Relaxed structures from a DFT study of interstitial F in amorphous In-Ga oxide (In:Ga = 2:1)

They can include metastable forms and reference structures, such as a clean host or a free molecule. Learned potentials proposed many of the starting structures, and made any amorphous part.

A periodic cell (FGa24In48O108, charge -1), relaxed in r2SCAN:
181
Lattice="13.2072 0 0 0 13.2072 0 0 0 13.2072" pbc="T T T"
O 12.991 0.883 0.145
O 13.174 3.879 0.104
In 2.648 8.27 0.123
Ga 12.511 7.648 0.248
In 5.399 5.659 0.318
O 4.674 7.639 0.254
O 9.767 11.445 0.364
Ga 11.394 4.551 0.463
O 0.61 9.008 0.461
O 3.775 4.232 0.636
In 1.704 5.172 0.586
O 6.271 9.896 0.964
In 11.287 12.852 0.982
O 9.919 1.163 1.113
Ga 3.402 11.229 1.142
In 7.867 11.239 1.166
O 11.957 6.225 1.373
O 1.719 12.035 1.463
In 7.217 2.826 1.587
O 6.749 4.809 1.63
O 2.032 1.365 1.66
O 5.409 1.752 1.731
O 2.284 6.871 1.684
In 13.191 2.461 1.811
O 8.717 7.256 1.784
In 0.189 10.619 1.753
O 3.368 9.484 1.891
O 11.342 3.67 2.107
In 3.465 2.903 2.253
In 5.302 8.759 2.323
O 1.458 3.956 2.381
O 11.854 11.628 2.563
O 7.268 12.643 2.644
O 8.809 10.271 2.83
Ga 9.365 8.59 2.877
O 4.038 12.068 2.873
O 12.104 1.141 3.02
In 10.227 2.049 3.046
Ga 2.397 13.197 3.017
In 7.563 6.063 3.088
O 5.609 6.883 3.115
O 8.362 2.977 3.235
Ga 11.775 6.408 3.159
O 11.083 8.168 3.34
In 5.584 0.409 3.406
O 0.705 9.488 3.354
In 2.164 8.069 3.45
O 3.589 1.317 3.799
O 3.705 4.111 3.986
O 0.194 6.627 3.953
O 6.127 9.67 4.064
In 1.502 5.007 4.249
In 8.234 11.696 4.271
O 1.122 12.772 4.296
O 10.561 5.66 4.425
O 8.457 7.75 4.41
In 12.084 12.678 4.37
O 9.795 13.091 4.465
In 4.84 5.783 4.733
In 12.468 9.077 4.706
O 3.204 9.518 4.772
O 6.044 1.977 4.899
O 2.895 6.606 4.863
In 4.693 11.002 4.884
O 0.088 3.614 5.014
O 6.959 5.135 4.963
O 10.082 2.569 5.249
O 6.382 12.499 5.192
In 7.895 3.053 5.29
O 11.593 10.822 5.319
Ga 7.091 8.797 5.395
In 4.034 2.654 5.527
Ga 9.898 7.071 5.461
In 11.396 4.079 5.637
O 8.289 10.188 5.916
O 3.791 12.626 6.04
O 0.78 8.404 6.061
In 1.801 0.041 6.169
O 2.116 2.131 6.197
O 11.225 8.116 6.189
Ga 2.307 9.352 6.331
O 12.084 0.326 6.352
In 9.947 0.59 6.438
O 6.222 7.463 6.383
Ga 6.227 0.733 6.464
O 4.326 4.692 6.555
O 1.146 5.255 6.718
O 7.975 1.365 6.817
Ga 0.908 3.387 6.779
O 5.463 10.301 6.837
Ga 7.285 5.765 6.85
O 8.865 6.737 6.933
In 10.558 10.237 6.984
O 8.213 4.063 7.084
O 4.997 1.976 7.337
O 11.47 5.5 7.278
In 2.866 6.226 7.271
In 12.942 7.068 7.262
O 1.961 10.921 7.264
O 3.413 8.266 7.497
O 12.382 3.057 7.569
In 7.43 11.195 7.69
O 9.492 11.963 7.676
In 4.059 11.62 7.869
O 6.058 12.776 8.013
O 1.089 0.075 8.174
In 5.444 8.581 8.241
O 12.428 10.21 8.204
In 12.396 1.071 8.331
O 10.272 1.298 8.49
In 4.969 4.007 8.517
O 6.433 5.603 8.496
F 1.548 2.993 8.611
O 10.044 9 8.599
Ga 0.506 11.482 8.605
In 8.588 2.675 8.652
In 9.943 6.78 8.677
O 1.311 7.27 8.703
O 7.254 9.413 8.723
Ga 11.829 4.376 8.758
O 3.598 5.535 9.069
O 11.898 7.3 9.21
In 5.241 1.099 9.331
O 6.565 2.778 9.449
O 10.09 4.434 9.437
In 2.412 8.934 9.395
O 4.133 10.138 9.363
O 3.515 12.944 9.492
Ga 11.738 9.225 9.645
O 12.214 12.566 9.686
In 10.017 12.732 9.828
In 2.115 1.239 9.896
O 3.838 2.663 9.902
O 1.548 10.734 9.939
O 12.909 4.819 10.129
O 8.234 11.662 10.067
In 8.689 9.431 10.193
O 13.203 1.748 10.348
O 5.37 7.639 10.261
O 8.801 7.157 10.367
In 6.92 6.128 10.488
Ga 3.898 6.416 10.629
In 0.416 6.791 10.551
O 8.651 1.731 10.662
O 10.618 10.32 10.767
O 13.04 8.859 10.95
O 5.64 13.188 11.005
O 2.612 7.654 11.145
In 3.924 11.515 11.103
O 7.925 4.436 11.218
Ga 7.131 2.753 11.321
Ga 9.757 4.462 11.289
Ga 6.976 11.943 11.334
In 0.624 3.447 11.398
O 5.773 10.559 11.436
Ga 12.628 0.293 11.462
O 4.973 5.145 11.464
O 1.192 12.724 11.637
O 10.751 0.282 11.726
Ga 3.781 3.449 11.747
O 2.305 4.686 11.682
In 0.771 10.533 11.867
O 2.323 1.968 12.005
O 5.421 2.581 12.16
O 8.297 9.259 12.236
O 10.633 3.217 12.325
In 6.157 8.762 12.346
Ga 9.613 1.639 12.491
O 10.37 5.723 12.501
O 0.449 6.522 12.579
O 7.038 6.789 12.558
O 2.838 10.313 12.552
Ga 10.734 10.276 12.607
In 9.082 7.349 12.86
O 7.859 2.21 13
O 12.358 11.22 12.997
O 7.204 12.645 12.997
In 5.526 0.693 13.062
O 3.771 12.706 13.129
Ga 1.775 0.459 13.194
O 10.906 8.523 13.204

A periodic cell (FGa24In48O108, charge -1), relaxed in HSE06:
181
Lattice="13.2072 0 0 0 13.2072 0 0 0 13.2072" pbc="T T T"
O 13.178 3.886 0.096
In 2.673 8.282 0.094
O 10.92 8.496 0.075
O 12.973 0.898 0.174
O 4.697 7.628 0.23
In 5.403 5.655 0.296
Ga 12.543 7.642 0.258
O 9.737 11.394 0.364
Ga 11.408 4.577 0.46
O 0.626 9.001 0.47
O 3.793 4.211 0.642
In 1.718 5.162 0.572
In 11.234 12.821 0.929
O 6.403 9.775 0.998
Ga 3.357 11.239 1.127
O 9.902 1.146 1.223
In 7.856 11.245 1.2
O 11.968 6.231 1.38
O 1.685 12.03 1.457
In 7.174 2.842 1.598
O 6.725 4.825 1.638
O 2.299 6.875 1.634
O 2.026 1.351 1.66
O 5.401 1.734 1.724
In 13.163 2.461 1.808
O 8.726 7.256 1.8
O 3.389 9.5 1.835
In 0.161 10.612 1.751
O 11.329 3.669 2.076
In 3.444 2.883 2.239
In 5.284 8.774 2.332
O 1.454 3.944 2.362
O 11.88 11.707 2.547
O 7.218 12.612 2.667
Ga 9.364 8.605 2.881
O 8.832 10.292 2.853
O 4.004 12.069 2.875
Ga 2.374 13.194 3.011
O 12.126 1.246 3.139
In 10.231 2.088 3.083
In 7.527 6.102 3.079
O 5.588 6.91 3.133
O 8.333 2.964 3.231
Ga 11.795 6.431 3.163
O 0.669 9.465 3.342
In 5.552 0.404 3.41
In 2.1 8.016 3.417
O 11.068 8.167 3.404
O 3.57 1.314 3.8
O 0.247 6.617 3.89
O 3.69 4.094 3.966
O 6.096 9.676 4.064
In 1.504 4.98 4.224
In 8.22 11.716 4.277
O 1.109 12.788 4.306
O 10.616 5.671 4.432
O 8.456 7.761 4.401
In 12.056 12.722 4.368
O 9.768 13.106 4.465
In 4.805 5.758 4.693
O 3.22 9.449 4.719
O 2.876 6.574 4.831
In 12.478 9.102 4.753
O 6.01 1.994 4.884
O 6.923 5.169 4.94
In 4.657 10.992 4.878
O 0.09 3.67 5.056
O 10.057 2.621 5.248
O 6.332 12.516 5.193
In 7.859 3.077 5.266
O 11.62 10.851 5.34
Ga 9.936 7.107 5.422
Ga 7.095 8.813 5.371
In 4.038 2.671 5.515
In 11.391 4.09 5.657
O 8.252 10.216 5.88
In 1.811 0.134 6.129
O 0.797 8.38 6.066
O 3.732 12.585 6.051
O 2.117 2.18 6.171
O 11.274 8.096 6.202
O 12.003 0.346 6.346
Ga 2.403 9.197 6.303
In 9.886 0.636 6.42
O 6.287 7.509 6.432
Ga 6.207 0.752 6.456
O 4.333 4.687 6.543
O 7.929 1.414 6.774
Ga 0.901 3.402 6.811
O 1.154 5.261 6.788
Ga 7.29 5.798 6.834
O 5.438 10.3 6.824
O 8.907 6.717 6.886
O 8.184 4.091 7.039
In 10.593 10.386 7.031
O 4.971 1.974 7.336
O 11.494 5.478 7.303
In 2.895 6.164 7.322
In 12.978 7.037 7.263
O 2.087 10.732 7.289
O 3.483 8.173 7.505
O 12.409 3.02 7.602
In 7.415 11.216 7.626
O 9.402 12.034 7.613
In 4.077 11.602 7.869
O 6.041 12.78 8.001
O 1.034 13.177 8.108
In 5.494 8.593 8.242
O 12.439 10.308 8.239
In 12.34 1.008 8.318
O 10.204 1.417 8.424
In 4.99 3.969 8.511
O 6.443 5.557 8.481
O 10.076 9.067 8.544
Ga 0.71 11.347 8.452
In 8.568 2.77 8.621
F 1.596 2.921 8.602
In 9.985 6.864 8.602
O 1.343 7.283 8.714
Ga 11.831 4.344 8.771
O 7.248 9.516 8.758
O 3.616 5.463 9.099
O 11.924 7.337 9.182
In 5.228 1.071 9.336
O 6.577 2.729 9.444
O 10.105 4.379 9.442
In 2.464 8.915 9.414
O 4.17 10.12 9.367
O 3.487 12.926 9.486
Ga 11.784 9.237 9.641
O 11.936 12.749 9.776
In 2.106 1.208 9.945
O 3.856 2.628 9.92
O 1.594 10.726 9.937
In 9.825 13.084 9.949
O 12.927 4.827 10.118
O 5.412 7.604 10.221
In 8.736 9.463 10.166
O 8.3 11.698 10.172
O 8.81 7.158 10.257
O 0.023 1.766 10.352
In 6.971 6.121 10.449
In 0.431 6.795 10.54
Ga 3.955 6.4 10.615
O 8.667 1.676 10.654
O 10.653 10.15 10.82
O 13.122 8.861 10.912
O 5.619 13.135 10.996
O 7.943 4.395 11.139
O 2.667 7.626 11.141
In 3.942 11.479 11.096
Ga 7.151 2.72 11.316
Ga 9.766 4.471 11.278
In 0.629 3.459 11.396
Ga 6.971 11.914 11.37
Ga 12.557 0.342 11.452
O 4.986 5.118 11.474
O 5.771 10.532 11.506
O 1.105 12.732 11.631
Ga 3.8 3.428 11.747
O 2.314 4.643 11.706
In 0.754 10.553 11.848
O 10.709 0.335 11.921
O 2.331 1.934 12.015
O 5.446 2.536 12.153
O 8.322 9.198 12.189
O 10.637 3.248 12.344
In 6.212 8.727 12.363
O 10.359 5.733 12.491
O 7.072 6.747 12.524
O 2.804 10.317 12.518
Ga 9.635 1.706 12.647
O 0.447 6.513 12.558
Ga 10.724 10.22 12.633
In 9.096 7.346 12.889
O 7.896 2.29 13.018
O 12.341 11.176 13.015
O 7.155 12.642 13.033
In 5.476 0.663 13.059
O 3.751 12.679 13.118
Ga 1.711 0.462 13.194

A periodic cell (Ga24In48O108), relaxed in r2SCAN:
180
Lattice="13.2072 0 0 0 13.2072 0 0 0 13.2072" pbc="T T T"
In 2.696 8.269 0.034
O 10.948 8.529 0.039
Ga 1.71 0.439 0.089
O 13.153 3.869 0.148
O 12.963 0.871 0.172
Ga 12.549 7.644 0.22
O 4.717 7.661 0.237
In 5.436 5.671 0.355
O 0.652 9.018 0.356
O 9.79 11.454 0.393
Ga 11.396 4.57 0.501
In 1.713 5.184 0.557
O 3.799 4.259 0.666
O 6.318 9.967 0.93
Ga 3.409 11.253 1.139
In 11.293 12.854 1.051
O 9.877 1.145 1.228
In 7.874 11.361 1.186
O 11.999 6.256 1.394
O 1.705 12.022 1.483
In 7.206 2.845 1.576
O 2.239 6.918 1.608
O 5.371 1.797 1.718
O 6.824 4.847 1.656
In 0.176 10.571 1.717
O 1.981 1.375 1.755
O 8.678 7.39 1.818
In 13.176 2.509 1.892
O 3.448 9.505 1.865
O 11.298 3.705 2.172
In 3.441 2.929 2.269
In 5.427 8.795 2.292
O 1.452 4.023 2.368
O 11.9 11.6 2.608
O 7.267 12.778 2.651
Ga 9.26 8.746 2.928
O 8.805 10.45 2.87
O 4.021 12.121 2.884
O 12.09 1.12 2.989
Ga 2.393 0.007 3.062
In 10.191 2.014 3.137
In 7.645 6.103 3.149
Ga 11.45 6.499 3.086
O 5.631 6.91 3.075
O 0.578 9.202 3.19
O 8.312 2.915 3.253
In 2.368 8.229 3.292
O 10.999 8.291 3.321
In 5.571 0.505 3.424
O 3.555 1.353 3.875
O 3.673 4.128 3.999
O 6.101 9.779 4.038
In 1.418 5.089 4.199
O 10.027 5.787 4.205
O 12.723 6.077 4.34
In 8.214 11.851 4.309
O 1.132 12.782 4.347
In 12.115 12.713 4.387
O 9.825 0.016 4.469
O 8.342 7.968 4.457
O 2.82 6.67 4.65
In 4.79 5.82 4.66
In 12.421 9.13 4.693
O 3.179 9.584 4.732
O 0.085 3.418 4.838
In 4.658 11.08 4.848
O 6.026 2.059 4.922
O 6.909 5.206 4.965
O 10.125 2.773 5.249
In 11.45 4.38 5.175
O 6.323 12.589 5.185
In 7.884 3.156 5.285
Ga 9.749 7.206 5.447
O 11.644 10.886 5.376
Ga 6.981 9.013 5.492
In 4.037 2.724 5.554
O 0.76 8.33 5.94
O 8.292 10.356 5.952
O 11.178 8.124 6.142
O 3.704 12.568 6.093
In 1.792 0.152 6.194
O 12.149 0.439 6.327
Ga 2.359 9.145 6.273
In 10.013 0.768 6.432
O 6.242 7.545 6.411
Ga 6.25 0.806 6.473
O 2.196 2.183 6.495
Ga 0.802 3.345 6.528
O 4.351 4.763 6.541
O 1.225 5.173 6.517
O 7.997 1.431 6.793
Ga 7.21 5.851 6.849
O 5.537 10.256 6.758
O 8.861 6.704 6.951
In 10.551 10.366 7.027
O 8.001 4.106 7.125
O 11.566 5.341 7.125
In 12.893 7.006 7.121
O 4.995 2.015 7.35
In 2.845 6.12 7.351
O 3.483 8.121 7.439
O 2.081 10.601 7.375
O 9.528 12.136 7.687
In 7.501 11.29 7.774
In 4.12 11.527 7.85
O 12.828 2.974 7.864
O 6.045 12.8 7.995
O 12.437 10.255 8.212
O 1.09 13.115 8.177
In 5.508 8.531 8.265
In 12.439 0.985 8.372
O 10.34 1.539 8.425
In 5.012 4.019 8.501
O 6.357 5.724 8.512
Ga 0.684 11.308 8.49
In 8.541 2.768 8.627
O 1.303 7.207 8.588
O 10.06 9.03 8.558
Ga 11.884 4.327 8.682
In 9.941 6.771 8.674
O 7.272 9.479 8.747
O 3.555 5.407 9.142
O 11.911 7.263 9.095
In 5.151 1.093 9.322
In 2.416 8.895 9.304
O 4.192 10.032 9.329
O 10.164 4.502 9.407
O 6.472 2.787 9.462
O 3.526 12.819 9.493
Ga 11.75 9.193 9.607
O 12.014 12.691 9.805
O 3.642 2.563 9.908
In 9.864 13.084 9.864
O 1.626 10.714 9.968
O 12.957 4.789 10.089
O 8.277 11.713 10.077
In 2.126 0.966 10.212
In 8.733 9.454 10.196
O 5.395 7.631 10.304
O 0.118 1.725 10.38
O 8.819 7.172 10.362
O 8.59 1.66 10.51
In 6.955 6.125 10.508
In 0.432 6.754 10.483
Ga 3.946 6.393 10.632
O 13.119 8.815 10.832
O 10.661 10.176 10.807
O 5.619 13.19 10.995
O 7.984 4.382 11.067
O 2.614 7.609 11.077
In 3.972 11.408 11.08
Ga 7.135 2.725 11.285
Ga 9.806 4.495 11.267
Ga 6.994 11.989 11.326
In 0.599 3.439 11.44
O 5.843 10.559 11.412
Ga 12.55 0.294 11.502
O 4.987 5.123 11.496
O 2.296 4.634 11.71
O 1.175 12.726 11.664
O 10.675 0.367 11.846
Ga 3.769 3.417 11.767
In 0.759 10.5 11.837
O 5.428 2.566 12.138
O 2.352 1.93 12.181
O 8.332 9.264 12.241
O 10.66 3.241 12.328
In 6.217 8.764 12.337
O 10.354 5.726 12.544
O 0.414 6.479 12.524
O 2.861 10.308 12.543
O 7.085 6.767 12.569
Ga 10.733 10.272 12.625
Ga 9.656 1.697 12.666
In 9.111 7.385 12.904
O 7.917 2.306 12.964
O 12.369 11.227 12.989
O 7.214 12.728 12.982
In 5.47 0.691 13.058
O 3.766 12.688 13.146
